Relaxed structures: amorphous SiO2/HfO2 with an oxide layer of 75% Ga and 25% B

Each slab has the added oxide between SiO2 below and HfO2 above. Learned potentials melted, quenched and relaxed it. DFT then relaxed only its middle, for up to 12 steps.

A slab (B2Ga6Hf24O108Si24), relaxed in r2SCAN:
164
Lattice="10.5 0 0 0 10.5 0 0 0 29" pbc="T T F"
O 9.89 1.242 5.421
O 2.17 0.05 5.461
O 4.675 0.869 5.486
O 7.197 1.579 5.663
O 4.207 8.718 5.823
O 5.341 3.475 5.942
Si 0.76 0.581 6.114
Si 3.661 10.243 6.091
Si 5.706 1.906 6.206
O 4.379 6.017 6.2
O 2.787 3.875 6.303
Si 8.631 1.666 6.414
Si 4.265 4.461 6.655
Si 4.683 7.5 6.813
O 0.191 9.733 6.821
O 1.183 1.843 7.039
O 8.65 3.185 7.003
O 0.354 4.46 6.971
O 6.298 7.531 7.075
Si 1.56 3.396 7.25
O 8.454 5.859 7.378
Si 9.352 4.511 7.607
O 8.646 0.603 7.656
O 3.704 10.429 7.716
O 5.608 1.663 7.823
Si 7.62 7.162 7.962
O 8.622 8.437 7.959
Si 9.533 9.768 7.963
O 3.813 7.754 8.169
O 4.452 4.374 8.28
Si 4.726 0.668 8.746
O 2.054 3.38 8.796
O 9.582 4.357 9.203
Si 3.272 4.342 9.389
O 10.319 9.848 9.381
O 5.679 10.087 9.449
O 7.16 6.612 9.476
O 2.871 5.863 9.731
Si 3.456 7.374 9.675
O 3.836 1.314 9.934
O 4.892 7.705 10.381
O 2.418 8.309 10.432
O 3.879 3.735 10.747
Si 9.157 3.893 10.656
Si 5.551 9.138 10.748
O 8.911 2.3 10.763
O 7.67 4.438 10.93
Si 6.982 5.894 10.957
Si 10.336 9.574 10.973
Si 3.494 2.241 11.216
O 7.069 8.898 11.152
O 9.683 8.134 11.362
O 1.891 2.346 11.508
O 9.128 10.459 11.612
O 10.397 4.194 11.701
O 5.539 5.704 11.711
O 4.584 9.733 11.918
O 1.113 9.914 11.858
Si 8.206 8.182 12.042
Si 8.982 1.441 12.105
O 7.862 6.617 12.101
Hf 2.803 8.951 12.297
Si 0.881 3.14 12.475
O 4.226 1.813 12.571
O 3.498 7.174 12.922
O 10.355 1.936 12.976
Si 4.727 6.135 13.045
O 7.945 1.524 13.321
O 7.966 8.77 13.51
O 1.651 3.818 13.735
O 4.134 4.813 13.757
O 5.846 6.76 14.117
O 2.757 10.159 14.11
Hf 4.275 0.925 14.321
Si 3.011 4.061 14.622
O 5.986 10.4 14.585
O 9.89 6.718 14.731
O 9.242 3.693 14.818
Si 7.299 9.492 14.755
Hf 9.196 1.771 14.882
O 3.635 2.681 15.144
Ga 8.889 5.348 15.174
B 5.659 7.515 15.22
O 8.56 10.15 15.476
O 0.295 0.734 15.666
O 4.511 7.804 15.816
O 1.661 8.203 15.805
O 6.802 8.207 15.781
O 2.634 5.087 15.938
Ga 1.854 10.18 15.88
Ga 0.058 7.392 16.226
Ga 3.002 7.018 16.263
O 3.502 0.413 16.402
O 7.882 5.652 16.631
O 8.245 1.769 16.652
Hf 9.609 10.355 17.271
O 9.414 8.261 17.416
B 4.128 0.861 17.531
O 0.464 6.142 17.598
O 1.054 10.021 17.693
O 5.383 0.326 17.808
O 0.887 3.148 17.821
O 5.856 6.471 17.944
Hf 7.351 7.945 17.899
O 6.055 3.169 17.993
Hf 1.928 4.771 17.985
O 3.063 6.699 18.082
O 7.655 9.89 18.154
Hf 7.309 1.461 18.323
Hf 7.264 4.819 18.312
O 3.624 1.793 18.412
O 9.299 1.054 18.899
O 8.496 3.452 19.026
O 8.306 6.564 19.142
O 3.472 4.596 19.316
O 3.42 9.308 19.322
Hf 10.361 2.689 19.418
Hf 4.574 6.566 19.409
Hf 10.267 6.718 19.448
Ga 1.731 9.967 19.405
Hf 4.727 3.05 19.505
Ga 5.058 10.014 19.595
O 5.966 8.318 19.737
O 0.715 4.9 19.851
O 0.819 8.32 19.945
O 1.175 1.199 20.01
O 5.989 1.3 20.02
O 5.94 4.882 19.972
O 4.864 3.045 21.612
O 10.115 3.039 21.608
O 10.108 6.549 21.608
O 4.857 6.554 21.616
O 10.105 10.049 21.606
O 4.855 10.052 21.613
O 2.142 3.046 21.8
O 7.391 3.047 21.8
O 2.135 6.548 21.807
O 7.383 6.549 21.809
O 2.133 10.049 21.807
O 7.383 10.048 21.808
Hf 1.02 1.298 22.092
Hf 6.27 1.299 22.095
Hf 1.026 4.794 22.091
Hf 6.275 4.796 22.096
Hf 1.02 8.299 22.093
Hf 6.268 8.3 22.101
Hf 3.607 3.046 23.194
Hf 8.859 3.043 23.191
Hf 3.606 6.549 23.198
Hf 8.858 6.546 23.193
Hf 3.603 10.05 23.197
Hf 8.856 10.047 23.193
O 2.456 1.302 23.622
O 4.899 1.299 23.569
O 7.708 1.3 23.621
O 10.149 1.293 23.566
O 2.462 4.796 23.62
O 4.902 4.797 23.565
O 7.714 4.795 23.621
O 10.153 4.793 23.559
O 2.456 8.299 23.62
O 4.897 8.304 23.573
O 7.709 8.298 23.623
O 10.149 8.299 23.563

A slab (B2Ga6Hf24O108Si24), relaxed in r2SCAN:
164
Lattice="10.5 0 0 0 10.5 0 0 0 29" pbc="T T F"
O 2.688 8.373 5.433
O 8.114 7.74 5.53
O 5.634 8.903 5.472
O 8.917 5.226 5.765
O 0.233 7.231 5.754
O 9.83 2.774 5.977
O 2.514 5.866 6.102
Si 4.132 8.754 6.134
O 7.098 3.295 6.181
Si 9.237 6.753 6.192
O 1.936 1.716 6.253
Si 1.753 7.309 6.28
Si 7.04 8.724 6.276
O 4.581 2.198 6.442
O 4.945 4.82 6.423
Si 8.638 3.799 6.478
O 7.721 10.191 6.496
O 3.812 10.216 6.742
O 10.269 0.332 6.849
Si 0.407 1.832 6.804
Si 5.612 3.394 6.846
Si 3.354 1.25 6.954
Si 3.883 5.871 6.998
O 4.424 7.41 7.022
Si 8.854 0.055 7.608
O 9.16 6.843 7.815
O 6.888 8.104 7.798
O 1.863 7.658 7.899
O 8.757 3.938 8.105
O 0.353 2.418 8.343
O 3.043 1.366 8.522
O 8.46 1.379 8.458
O 5.71 3.415 8.451
O 3.432 5.638 8.553
Si 8.254 7.881 8.67
O 9.001 9.326 8.653
Si 9.342 2.672 8.936
Si 2.546 6.866 9.178
O 1.311 6.017 9.909
Si 2.932 2.098 9.985
Si 5.715 3.359 10.077
O 7.879 7.45 10.12
O 2.061 3.462 10.168
O 3.261 7.653 10.401
O 4.428 2.47 10.487
O 9.482 2.717 10.514
O 5.721 4.891 10.586
O 6.977 2.719 10.891
O 2.253 1.018 10.993
Si 1.643 4.813 10.951
Si 8.353 2.284 11.607
Si 7.764 7.74 11.698
O 8.225 0.692 11.847
O 2.905 5.389 11.81
Si 3.489 6.9 11.843
O 0.457 4.566 12.037
Si 6.071 5.517 12.048
O 6.648 8.847 12.096
O 7.532 6.191 12.157
O 5.03 6.755 12.221
O 9.138 8.506 12.162
O 0.12 0.044 12.291
Si 1.497 0.849 12.393
Si 9.127 10.069 12.612
O 9.008 2.988 12.95
O 1.125 2.261 13.127
O 2.784 7.732 13.069
Si 0.052 3.51 13.193
O 5.857 4.381 13.164
O 2.406 10.487 13.412
Ga 6.624 9.199 13.873
O 8.458 10.105 14.162
O 7.202 7.534 14.412
B 3.166 7.601 14.361
Ga 4.853 4.472 14.602
O 5.384 10.276 14.592
O 0.354 3.975 14.745
O 3.37 3.563 14.808
O 9.176 6.252 14.814
O 3.916 6.551 14.806
Si 1.926 10.072 14.893
B 8.3 7.218 15.124
O 0.427 9.575 15.07
O 2.829 8.657 15.28
O 2.188 0.876 15.818
Ga 9.319 9.687 15.816
Hf 1.986 2.843 15.908
Ga 10.316 5.418 15.975
O 5.876 5.027 16.067
Ga 4.797 9.779 16.185
Ga 4.977 6.584 16.319
O 8.537 8.07 16.285
O 5.699 8.192 16.474
O 1.411 6.239 16.556
O 0.611 3.688 17.253
O 9.108 5.591 17.458
O 3.53 9.716 17.512
O 8.66 10.389 17.461
O 5.88 2.877 17.633
O 3.104 3.373 17.572
O 6.044 10.31 17.589
O 8.431 2.951 17.686
O 3.734 6.504 17.737
Hf 2.148 8.115 17.766
Hf 7.128 4.587 17.852
Hf 7.176 8.518 17.922
O 0.635 9.315 17.942
O 6.656 6.576 18.131
Hf 7.138 1.413 18.176
Hf 1.912 5.015 18.22
O 1.065 6.9 18.95
O 0.456 1.407 19.111
Hf 9.886 3.05 19.123
Hf 4.415 2.988 19.17
Hf 9.953 10.263 19.194
Hf 9.683 6.347 19.255
Hf 4.479 10.157 19.289
O 5.715 4.675 19.355
Hf 4.917 6.572 19.402
O 8.7 8.265 19.436
O 5.805 8.485 19.466
O 5.752 1.322 19.612
O 0.466 4.66 19.605
O 3.198 8.335 19.643
O 3.265 1.277 19.702
O 8.456 1.251 19.715
O 8.369 4.734 19.707
O 3.264 4.817 19.746
O 4.359 3.032 21.355
O 9.611 3.024 21.357
O 4.366 6.524 21.355
O 9.614 6.527 21.354
O 4.364 10.022 21.358
O 9.613 10.024 21.357
O 1.84 6.527 21.547
O 7.088 10.024 21.549
O 1.835 3.025 21.552
O 7.085 3.026 21.551
O 7.089 6.527 21.554
O 1.838 10.026 21.552
Hf 2.95 1.276 21.841
Hf 8.202 1.276 21.841
Hf 2.953 4.777 21.839
Hf 8.201 4.776 21.84
Hf 2.957 8.277 21.841
Hf 8.206 8.276 21.842
Hf 0.365 3.024 22.941
Hf 5.614 3.026 22.938
Hf 0.371 6.525 22.936
Hf 5.619 6.525 22.941
Hf 0.369 10.023 22.94
Hf 5.622 10.024 22.939
O 4.325 1.281 23.31
O 9.573 1.276 23.314
O 4.322 4.779 23.315
O 9.574 4.779 23.311
O 4.33 8.275 23.315
O 9.58 8.277 23.314
O 1.514 1.274 23.368
O 6.764 1.274 23.364
O 1.515 4.776 23.362
O 6.763 4.774 23.365
O 1.521 8.274 23.364
O 6.771 8.277 23.366

A slab (B2Ga6Hf24O108Si24), relaxed in r2SCAN:
164
Lattice="10.5 0 0 0 10.5 0 0 0 29" pbc="T T F"
O 8.064 9.692 5.406
O 6.904 7.275 5.648
O 8.141 2.042 5.848
O 1.685 6.778 5.918
O 9.667 7.594 5.922
O 1.143 9.414 5.911
O 4.306 6.373 6.044
Si 8.178 8.204 6.112
O 1.596 1.596 6.225
O 2.412 4.269 6.285
Si 8.206 0.493 6.401
Si 0.683 7.931 6.445
O 10.346 3.455 6.6
Si 2.838 5.842 6.571
Si 5.647 7.048 6.7
Si 0.858 0.258 6.793
O 9.749 0.4 6.915
Si 1.409 3.101 6.858
Si 8.802 3.103 6.924
O 8.108 4.556 7.099
O 5.395 8.51 7.429
O 6.993 0.261 7.496
O 7.948 8.412 7.732
O 6.148 6.028 7.848
O 0.767 7.976 8.076
O 2.857 6.079 8.165
Si 6.639 9.309 8.165
O 8.52 2.298 8.321
O 1.36 10.481 8.316
O 5.122 2.24 8.448
O 1.627 2.932 8.445
Si 7.375 5.182 8.416
Si 6.816 2.394 8.969
Si 3.586 2.696 9.049
Si 0.899 9.18 9.166
O 6.852 3.969 9.35
O 8.319 6.025 9.41
O 3.874 4.2 9.495
Si 3.255 5.683 9.645
O 6.416 9.437 9.736
O 9.93 9.323 9.849
O 6.927 1.461 10.264
O 3.365 1.718 10.306
O 4.381 6.668 10.302
O 1.915 9.002 10.436
O 2.082 5.636 10.777
Si 6.807 10.493 10.914
Si 8.171 6.083 11.027
Si 9.364 8.982 11.338
O 6.616 6.078 11.48
O 8.824 7.478 11.469
O 8.182 10.045 11.611
O 8.756 4.768 11.74
Si 5.068 6.199 11.697
Si 2.733 1.857 11.8
O 1.614 0.715 11.945
O 2.099 3.329 11.948
Si 1.606 9.597 11.945
O 5.632 10.468 12.003
Si 2.537 4.854 12.151
O 4.188 4.915 12.211
O 0.11 9.13 12.365
O 3.866 1.61 12.943
O 4.806 7.244 12.947
O 2.696 9.078 13.021
Si 5.142 0.722 13.347
Si 8.919 4.476 13.337
O 10.088 3.335 13.421
O 2.004 5.784 13.412
Ga 2.867 7.4 13.736
O 9.548 5.899 13.872
O 6.357 1.614 13.988
O 7.628 4.043 14.17
B 5.33 7.365 14.292
O 2.039 3.189 14.512
O 8.243 9.405 14.629
O 5.071 10.105 14.565
Si 0.463 2.944 14.719
O 6.566 7.108 14.654
Ga 6.952 0.043 15.039
O 4.234 7.646 15.094
O 1.629 7.849 15.134
Hf 0.399 6.235 15.186
O 0.065 1.517 15.313
Ga 6.864 2.934 15.406
Ga 7.873 7.963 15.646
O 2.999 0.852 15.724
Hf 3.098 9.484 15.71
Ga 3.177 2.627 15.799
O 0.114 4.253 15.766
O 4.877 3.349 16.06
O 7.668 1.287 16.187
O 9.491 7.209 16.265
Ga 9.479 0.97 16.644
O 7.29 3.706 17.07
O 6.982 8.794 17.111
O 2.091 3.06 17.345
O 4.167 9.313 17.343
O 1.697 9.387 17.346
O 1.113 6.134 17.473
O 4.12 6.099 17.544
O 9.509 9.841 17.513
O 6.636 6.158 17.589
O 9.745 2.425 17.797
Hf 0.307 4.111 17.802
Hf 5.444 4.415 17.773
Hf 0.156 8.135 17.783
Hf 5.327 7.77 17.944
O 5.929 2.214 18.557
O 3.969 0.963 18.847
B 5.36 1.006 18.755
Hf 7.961 2.803 18.847
O 9.213 4.663 18.91
Hf 7.9 9.574 18.918
Hf 2.728 6.083 19.023
Hf 2.794 9.623 19.036
O 9.128 7.795 19.058
O 5.987 10.358 19.064
Hf 2.712 2.535 19.179
O 3.917 4.218 19.174
Hf 7.904 6.152 19.151
O 8.3 0.93 19.312
O 3.848 7.818 19.395
O 1.39 4.31 19.544
O 1.348 7.9 19.48
O 1.574 0.823 19.568
O 6.667 4.45 19.567
O 6.587 7.819 19.59
O 2.53 2.599 21.206
O 7.786 2.595 21.214
O 2.535 6.094 21.206
O 7.786 6.088 21.21
O 2.53 9.592 21.205
O 7.78 9.598 21.212
O 0.007 2.599 21.41
O 5.256 2.595 21.399
O 0.007 6.098 21.402
O 5.258 6.095 21.407
O 0 9.595 21.397
O 5.254 9.597 21.407
Hf 1.116 0.845 21.686
Hf 6.371 0.847 21.697
Hf 1.121 4.349 21.691
Hf 6.373 4.344 21.694
Hf 1.12 7.848 21.687
Hf 6.369 7.846 21.694
Hf 3.783 2.594 22.79
Hf 9.034 2.596 22.8
Hf 3.783 6.094 22.793
Hf 9.036 6.095 22.795
Hf 3.78 9.594 22.792
Hf 9.034 9.594 22.794
O 2.484 0.845 23.158
O 4.925 0.849 23.218
O 7.737 0.849 23.173
O 10.179 0.84 23.214
O 2.485 4.35 23.168
O 4.927 4.34 23.213
O 7.737 4.344 23.172
O 10.181 4.35 23.218
O 2.487 7.847 23.162
O 4.928 7.844 23.218
O 7.739 7.844 23.164
O 10.181 7.847 23.215

A slab (B2Ga6Hf24O108Si24), relaxed in r2SCAN:
164
Lattice="10.5 0 0 0 10.5 0 0 0 29" pbc="T T F"
O 3.106 8.949 5.333
O 0.48 10.253 5.362
O 5.95 8.423 5.484
O 4.925 0.256 5.814
O 8.492 9.428 5.921
Si 4.584 9.181 6.011
O 8.967 1.576 6.062
Si 1.683 9.349 6.056
Si 9.61 0.079 6.24
O 7.892 6.78 6.159
Si 7.364 8.308 6.328
O 0.907 7.991 6.449
O 6.48 2.259 6.577
O 8.209 4.13 6.753
O 10.202 5.732 6.872
Si 5.309 1.259 7.018
Si 8.014 2.541 6.984
Si 8.597 5.654 7.103
O 3.987 2.076 7.386
O 2.145 10.183 7.368
Si 0.682 6.831 7.528
O 4.511 8.769 7.605
O 10.131 0.107 7.798
O 2.105 6.207 7.899
O 7.072 8.589 7.912
O 5.833 0.377 8.28
O 1.533 2.036 8.346
Si 1.116 0.447 8.361
O 8.243 2.182 8.556
Si 3.064 2.583 8.584
Si 5.747 9.278 8.55
O 3.358 4.165 8.652
O 8.265 6.064 8.653
O 0.012 7.313 8.932
Si 2.675 5.5 9.219
O 10.216 3.472 9.601
Si 9.217 6.822 9.738
O 1.183 10.113 9.712
O 3.455 1.935 10.039
Si 8.917 2.575 9.963
O 5.458 9.049 10.114
O 3.6 6.425 10.164
O 1.705 4.888 10.365
O 9.51 1.258 10.705
O 9.817 5.74 10.72
Si 0.244 4.46 10.76
O 8.616 7.843 10.836
O 8.056 3.473 11.047
Si 1.543 9.424 11.12
O 1.67 7.834 11.184
Si 2.965 1.32 11.446
O 2.938 10.197 11.467
Si 2.962 6.915 11.61
Si 5.338 8.663 11.692
O 1.436 1.793 11.825
Si 10.487 0.993 11.983
O 6.416 7.528 11.968
O 0.366 9.925 12.106
O 4.006 7.957 12.217
O 10.306 3.972 12.25
Si 7.964 7.334 12.269
Si 8.67 4.26 12.388
O 4.096 1.685 12.559
O 8.167 5.766 12.603
O 2.628 5.831 12.723
O 5.525 9.914 12.695
O 6.83 1.546 12.857
Si 5.388 0.922 13.216
O 9.599 1.325 13.276
O 8.409 8.22 13.581
Si 8.155 1.876 13.733
O 8.229 3.482 13.73
O 4.16 3.818 14.411
Ga 3.06 5.318 14.375
O 6.588 7.243 14.718
B 7.649 8.075 14.729
O 5.081 1.125 14.831
Ga 3.523 2.266 15.137
O 7.944 1.14 15.161
O 1.776 2.13 15.403
O 1.678 5.463 15.565
O 4.369 5.973 15.576
Ga 5.181 7.572 15.784
O 7.871 8.785 15.906
O 10.467 9.322 15.88
Ga 5.298 4.431 15.997
O 3.925 8.802 16.088
O 6.906 3.562 16.228
Ga 8.995 10.357 16.158
Hf 6.371 1.593 16.617
O 4.374 2.793 16.77
B 1.866 5.921 16.808
Hf 0.605 2.551 16.934
O 9.599 3.746 16.902
O 1.544 7.159 17.345
O 7.866 0.558 17.519
O 10.361 0.802 17.49
O 5.867 7.719 17.606
Ga 7.714 7.944 17.692
Hf 0.616 8.995 17.657
O 5.25 0.258 17.775
O 2.383 5.103 17.838
O 5.418 5.006 17.947
O 8.581 6.183 17.897
Hf 4.121 9.104 18.004
O 2.316 10.053 18.038
Hf 7.989 4.065 18.11
O 1.924 2.575 18.44
O 9.196 8.847 18.402
O 6.389 2.538 18.519
Hf 3.813 3.731 18.538
O 8.965 2.68 19.209
Hf 9.063 0.772 19.297
O 3.846 7.51 19.261
Hf 2.039 6.415 19.533
Hf 5.724 6.375 19.484
Hf 2.27 0.932 19.58
Hf 5.644 1.069 19.627
O 0.642 7.867 19.617
Hf 9.318 6.885 19.698
O 7.317 7.613 19.696
O 3.954 2.257 19.837
O 0.429 0.127 19.983
O 7.326 5.003 19.957
O 0.313 5.356 19.981
O 3.965 10.243 20.001
O 7.326 0.039 20.077
O 3.836 5.083 20.063
O 2.132 1.042 21.669
O 5.633 1.042 21.673
O 9.133 1.043 21.673
O 2.134 6.294 21.678
O 5.633 6.29 21.676
O 9.137 6.294 21.675
O 2.137 3.766 21.868
O 5.635 3.763 21.869
O 9.136 3.767 21.873
O 2.136 9.015 21.871
O 5.637 9.013 21.867
O 9.135 9.015 21.869
Hf 0.386 4.882 22.16
Hf 3.886 4.88 22.158
Hf 7.386 4.879 22.157
Hf 0.385 10.13 22.154
Hf 3.887 10.128 22.153
Hf 7.387 10.129 22.156
Hf 2.136 2.292 23.255
Hf 5.635 2.291 23.259
Hf 9.136 2.291 23.259
Hf 2.135 7.544 23.263
Hf 5.635 7.542 23.259
Hf 9.135 7.543 23.26
O 0.385 0.997 23.626
O 3.885 0.996 23.624
O 7.386 0.996 23.63
O 0.385 6.248 23.634
O 3.887 6.247 23.631
O 7.386 6.247 23.629
O 0.388 3.437 23.683
O 3.885 3.438 23.683
O 7.384 3.437 23.685
O 0.385 8.69 23.683
O 3.887 8.689 23.683
O 7.384 8.688 23.684

A slab (B2Ga6Hf24O108Si24), relaxed in r2SCAN:
164
Lattice="10.5 0 0 0 10.5 0 0 0 29" pbc="T T F"
O 5.563 3.87 5.435
O 8.309 4.967 5.449
O 2.836 3.386 5.669
O 0.028 6.51 5.708
O 0.514 9.245 5.824
O 0.252 3.848 5.932
O 1.137 1.319 6.127
Si 7.028 4.199 6.137
Si 9.777 5.136 6.171
O 6.629 0.207 6.329
O 9.182 0.542 6.348
O 7.637 2.713 6.345
Si 4.324 3.213 6.311
O 4.456 1.588 6.44
Si 1.472 2.885 6.405
Si 0.607 7.782 6.538
O 4.326 9.26 6.488
Si 0.201 0.11 6.66
Si 7.81 1.194 6.845
Si 5.103 0.162 6.881
O 2.194 7.564 6.857
O 6.644 5.121 7.432
Si 3.623 8.075 7.427
O 4.559 6.758 7.641
O 4.365 4.037 7.733
O 9.522 5.233 7.758
O 10.154 7.907 7.862
O 1.792 2.909 7.997
Si 5.218 5.362 8.2
O 0.399 10.289 8.281
O 7.838 1.337 8.446
O 5.194 0.178 8.489
O 3.38 8.829 8.853
Si 10.381 8.952 9.094
O 8.24 3.651 9.313
Si 9.225 4.92 9.274
Si 0.961 3.112 9.411
O 10.228 2.033 9.56
Si 8.594 2.116 9.601
Si 4.575 9.686 9.602
O 0.227 4.538 9.787
O 5.637 5.339 9.77
O 8.942 9.157 9.832
O 5.753 8.618 9.964
O 8.326 5.923 10.17
O 0.909 8.416 10.241
O 2.08 2.995 10.563
Si 6.886 5.442 10.838
O 4.141 0.113 10.876
O 7.833 1.745 10.964
Si 6.031 8.197 11.508
Si 8.799 9.28 11.458
O 9.635 0.097 11.846
O 7.003 4.12 11.792
O 6.542 6.69 11.797
Si 0.777 8.16 11.854
O 7.262 9.194 11.982
Si 7.028 2.529 12.118
O 4.574 8.333 12.135
O 5.513 1.976 12.19
Si 1.991 2.977 12.174
O 9.669 8.075 12.166
Si 4.301 0.908 12.285
O 1.393 6.733 12.318
O 2.908 1.701 12.584
O 1.471 9.359 12.708
O 0.564 2.513 12.761
O 2.428 4.373 12.864
Hf 0.459 0.582 13.218
Si 2.14 5.858 13.441
O 7.822 2.136 13.504
O 4.459 0.044 13.651
Ga 3.99 8.28 13.806
O 3.436 6.553 14.028
B 7.961 1.023 14.289
O 9.164 0.306 14.351
O 1.139 5.595 14.8
O 5.598 8.384 14.759
O 1.282 0.407 15.076
O 6.981 0.561 15.098
O 7.593 5.359 15.063
O 3.185 8.98 15.413
Hf 5.218 10.399 15.532
O 0.435 8.53 15.622
O 3.135 3.086 15.683
Ga 1.606 3.94 15.658
Hf 6.593 6.937 15.671
Ga 9.173 9.472 15.704
Si 1.724 9.603 15.844
O 8.068 8.101 15.88
O 10.393 3.357 16.029
Ga 8.88 4.503 15.96
Ga 0.617 6.773 16.248
O 4.795 1.253 16.995
O 9.701 5.908 17.047
O 9.295 0.021 17.108
O 8.113 3.498 17.236
O 5.267 6.724 17.212
O 2.092 6.917 17.31
O 5.29 9.376 17.363
O 2.091 9.639 17.432
Hf 3.638 2.883 17.639
O 1.781 4.336 17.602
O 5.23 4.038 17.672
Hf 3.726 8.098 17.738
O 1.701 1.816 17.914
Ga 0.302 2.985 17.918
O 8.771 8.167 18.57
Hf 5.268 0.289 18.896
O 7.113 1.159 18.983
O 9.813 1.715 18.994
Hf 8.138 2.83 18.97
Hf 5.345 5.434 18.996
B 7.5 8.054 19.033
Hf 8.946 10.302 18.959
Hf 1.953 0.284 19.121
Hf 2.028 5.716 19.094
Hf 9.197 6.08 19.119
O 7.054 6.785 19.17
O 3.744 1.489 19.297
O 10.139 4.201 19.335
O 3.728 6.804 19.272
O 0.383 6.794 19.517
O 6.968 9.231 19.535
O 3.619 9.437 19.453
O 3.532 4.279 19.577
O 0.242 9.723 19.624
O 7.068 4.332 19.694
O 1.819 0.218 21.231
O 5.324 0.216 21.23
O 8.823 0.22 21.231
O 1.828 5.468 21.244
O 5.327 5.467 21.244
O 8.83 5.473 21.25
O 1.823 2.942 21.435
O 5.326 2.941 21.432
O 8.826 2.945 21.439
O 1.828 8.188 21.427
O 5.326 8.186 21.428
O 8.827 8.191 21.436
Hf 0.076 4.059 21.732
Hf 3.576 4.056 21.724
Hf 7.076 4.059 21.729
Hf 0.078 9.307 21.712
Hf 3.577 9.305 21.71
Hf 7.075 9.304 21.714
Hf 1.823 1.466 22.819
Hf 5.324 1.466 22.817
Hf 8.823 1.466 22.82
Hf 1.829 6.722 22.826
Hf 5.327 6.72 22.827
Hf 8.829 6.723 22.832
O 0.071 0.172 23.187
O 3.574 0.173 23.182
O 7.073 0.172 23.187
O 3.574 2.614 23.248
O 0.084 5.426 23.207
O 3.579 5.425 23.199
O 7.077 5.425 23.204
O 0.081 7.869 23.246
O 3.577 7.87 23.247
O 7.075 7.868 23.248
O 0.074 2.613 23.253
O 7.073 2.614 23.251

A slab (B2Ga6Hf24O108Si24), relaxed in r2SCAN:
164
Lattice="10.5 0 0 0 10.5 0 0 0 29" pbc="T T F"
O 8.124 0.929 5.4
O 7.974 6.078 5.544
O 9.106 3.44 5.601
O 7.489 8.835 5.617
O 5.513 0.102 5.713
O 0.269 1.223 5.672
Si 9.298 1.867 6.038
Si 7.098 10.354 6.062
O 2.879 0.58 6.212
O 4.642 2.486 6.305
Si 8.251 4.642 6.323
O 5.643 7.14 6.337
Si 7.268 7.373 6.298
O 6.774 4.021 6.522
O 1.047 9.253 6.477
Si 1.318 0.357 6.593
Si 4.408 0.924 6.597
O 4.247 4.987 6.559
O 2.831 7.26 6.656
Si 5.257 3.793 6.991
Si 4.265 6.544 6.98
Si 1.547 7.996 7.383
O 7.22 0.104 7.674
O 9.171 1.807 7.658
O 9.016 5.047 7.712
O 0.276 7.023 7.666
O 8.074 7.434 7.731
O 1.049 0.831 8.13
O 4.71 0.629 8.187
Si 9.333 6.546 8.286
O 5.75 8.758 8.49
O 5.366 3.629 8.604
O 4.401 6.579 8.602
Si 6.03 10.327 8.727
Si 10.263 1.562 8.811
O 2.059 8.61 8.791
O 2.837 3.448 9.164
O 0.232 2.958 9.454
Si 5.061 7.718 9.583
Si 4.354 3.312 9.803
O 9.498 0.675 9.883
O 9.655 6.479 9.882
O 6.462 0.247 10.207
Si 1.554 3.453 10.216
Si 2.307 8.707 10.339
O 3.897 8.42 10.507
O 4.734 1.943 10.562
O 6.173 7.191 10.675
O 1.848 10.21 10.715
O 1.188 4.927 10.808
O 4.503 4.418 10.99
Si 0.344 6.306 11.007
O 1.378 7.577 11.055
Si 9.114 0.323 11.398
O 1.877 2.341 11.391
Si 5.95 1.24 11.459
O 8.929 9.239 11.491
Si 1.529 0.823 11.845
O 7.826 1.19 12.019
O 10.429 0.818 12.262
Si 6.294 6.989 12.303
Si 5.181 4.167 12.439
O 6.09 2.77 12.487
O 10.091 6.434 12.451
O 5.304 0.291 12.569
O 6.21 5.393 12.635
Ga 9.393 8.145 12.809
O 5.221 7.907 13.034
O 2.276 0.216 13.128
O 7.769 7.207 13.088
O 4.022 4.358 13.533
O 8.741 3.872 13.658
Ga 8.568 5.648 13.931
Hf 7.75 2.246 13.951
Hf 5.051 9.595 14.07
O 10.12 9.064 14.198
B 3.151 3.65 14.313
Ga 1.174 10.019 14.375
O 3.501 2.362 14.593
O 2.007 4.204 14.788
O 6.701 10.264 14.849
O 10.025 6.292 15.303
O 3.694 10.381 15.348
O 6.681 2.899 15.363
O 1.755 8.61 15.421
O 8.722 0.898 15.454
O 1.28 1.116 15.451
O 7.438 5.677 15.457
Si 2.95 1.283 15.657
O 5.176 7.971 15.715
O 8.284 8.468 15.904
Si 7.811 10.092 16.029
Hf 0.761 4.872 16.167
Ga 6.8 7.218 16.218
Hf 10.431 8.115 16.232
Ga 7.731 4.008 16.344
O 9.585 3.378 16.394
Ga 10.21 1.528 16.561
Hf 3.308 7.856 16.565
O 1.869 6.411 16.684
O 10.269 10.128 16.97
O 3.233 1.848 17.139
O 1.412 3.284 17.459
B 2.789 3.07 17.558
O 7.293 10.075 17.569
O 2.991 9.319 17.776
O 3.562 4.063 17.979
O 7.264 4.314 18.005
O 10.412 5.333 18.126
O 6.745 7.176 18.072
O 4.009 7.005 18.346
O 10.472 8.133 18.298
O 10.239 1.62 18.548
Hf 0.006 10.131 19.04
Hf 0.021 3.553 19.119
Hf 7.164 8.856 19.195
Hf 3.402 5.411 19.426
Hf 7.149 5.558 19.425
Hf 3.334 8.602 19.539
Hf 10.43 6.625 19.665
O 1.97 7.015 19.841
O 8.463 7.194 19.813
O 5.303 9.148 19.928
O 1.638 4.323 20.002
O 8.961 4.536 20.033
O 5.279 4.953 20.01
O 1.7 9.749 20.017
O 8.8 9.793 19.953
O 0.014 0.574 21.654
O 3.514 0.581 21.651
O 7.014 0.581 21.653
O 0.018 5.824 21.658
O 3.515 5.832 21.655
O 7.013 5.833 21.658
O 0.016 3.298 21.848
O 7.018 3.307 21.846
O 0.014 8.548 21.839
O 3.515 3.306 21.851
O 3.515 8.554 21.853
O 7.014 8.555 21.851
Hf 1.765 4.419 22.14
Hf 5.266 4.423 22.136
Hf 8.768 4.421 22.139
Hf 1.763 9.668 22.132
Hf 5.264 9.671 22.138
Hf 8.765 9.67 22.133
Hf 0.014 1.83 23.239
Hf 3.514 1.833 23.236
Hf 7.015 1.837 23.235
Hf 0.015 7.085 23.237
Hf 3.514 7.083 23.242
Hf 7.014 7.086 23.242
O 1.763 0.538 23.604
O 5.262 0.543 23.607
O 8.764 0.54 23.606
O 1.767 5.79 23.612
O 5.263 5.792 23.61
O 8.765 5.792 23.611
O 1.763 2.98 23.668
O 5.267 2.983 23.661
O 8.765 2.982 23.666
O 1.759 8.233 23.663
O 5.265 8.234 23.67
O 8.768 8.235 23.662
